Relaxed structures: R-3m RbNdO2(0001) on R-3m KLaO2(0001)

2 cells of RbNdO2(0001) on 2 of KLaO2(0001), with [11-20] along [11-20]; the film is strained by +1.9% and +1.9% in the plane and −1.4% along its normal. The learned potential PET-MAD placed the film on the substrate, for up to three pairs of terminations. DFT then relaxed up to 6 Å on each side of the interface, with the rest of the substrate held and the rest of the film rigid, and the same atoms of each slab alone.

The interface (6 K, 6 La, 6 Nd, 24 O and 6 Rb atoms), relaxed in r2SCAN+rVV10:
48
Lattice="-1.8516 3.2071 0 -5.5549 -3.2071 0 0 0 51.2" pbc="T T F"
K -3.869 -0.097 6.882
O -1.964 -1.133 8.445
O -5.497 -1.035 8.64
La -1.847 1.075 9.584
La -3.72 -2.144 9.824
O -1.913 3.171 10.88
O -3.661 0.026 10.959
K -5.555 -1.069 12.786
K -1.852 -1.069 12.786
O -3.703 -2.138 14.67
O -1.852 1.069 14.67
La -3.703 0 15.868
La 0 0 15.868
O -5.555 -1.069 17.067
O -1.852 -1.069 17.067
K -3.703 -2.138 18.951
K -1.852 1.069 18.951
O -5.539 -3.196 20.843
O -3.711 -0.002 20.828
La -5.547 -1.062 22.041
La -1.851 -1.066 22.036
O -1.863 1.065 23.224
O -3.681 -2.123 23.258
Rb -5.55 -3.2 25.218
K -3.691 0.01 25.215
O -5.532 -1.051 27.207
O -1.86 -1.069 27.175
Nd -3.693 -2.127 28.359
Nd -1.849 1.075 28.361
O -3.684 0.016 29.536
O -0.004 0.003 29.522
Rb -5.545 -1.056 31.581
Rb -1.841 -1.056 31.581
O -3.693 -2.125 33.635
O -1.842 1.082 33.635
Nd -5.545 -3.194 34.795
Nd -3.693 0.013 34.795
O -5.544 -1.057 35.955
O -1.84 -1.057 35.955
Rb -3.693 -2.125 38.009
Rb -1.841 1.082 38.009
O -0.036 -0.016 39.98
O -3.634 0.045 40.064
Nd -5.536 -1.052 41.131
Nd -1.851 -1.06 41.37
O -3.751 -2.163 42.31
O -1.733 1.142 42.498
Rb -5.357 -3.091 44.275

The strained slab of R-3m RbNdO2(0001) alone (6 Nd, 12 O and 6 Rb atoms), relaxed in r2SCAN+rVV10:
24
Lattice="-1.8516 3.2071 0 -5.5549 -3.2071 0 0 0 32" pbc="T T F"
Rb -0.138 -0.068 6.646
O -5.65 -1.112 8.323
O -1.768 -1.008 8.499
Nd -3.671 -2.106 9.464
Nd -1.848 1.084 9.669
O -3.748 -0.014 10.687
O -5.494 -3.159 10.773
Rb -5.536 -1.045 12.787
Rb -1.832 -1.045 12.787
O -3.684 -2.114 14.841
O -1.833 1.093 14.841
Nd -5.536 -3.183 16.001
Nd -3.684 0.024 16.001
O -5.535 -1.046 17.161
O -1.832 -1.046 17.161
Rb -3.684 -2.114 19.215
Rb -1.832 1.093 19.215
O -0.027 -0.005 21.185
O -3.625 0.056 21.27
Nd -5.527 -1.041 22.337
Nd -1.843 -1.049 22.576
O -3.742 -2.152 23.516
O -1.724 1.153 23.703
Rb -5.348 -3.08 25.481
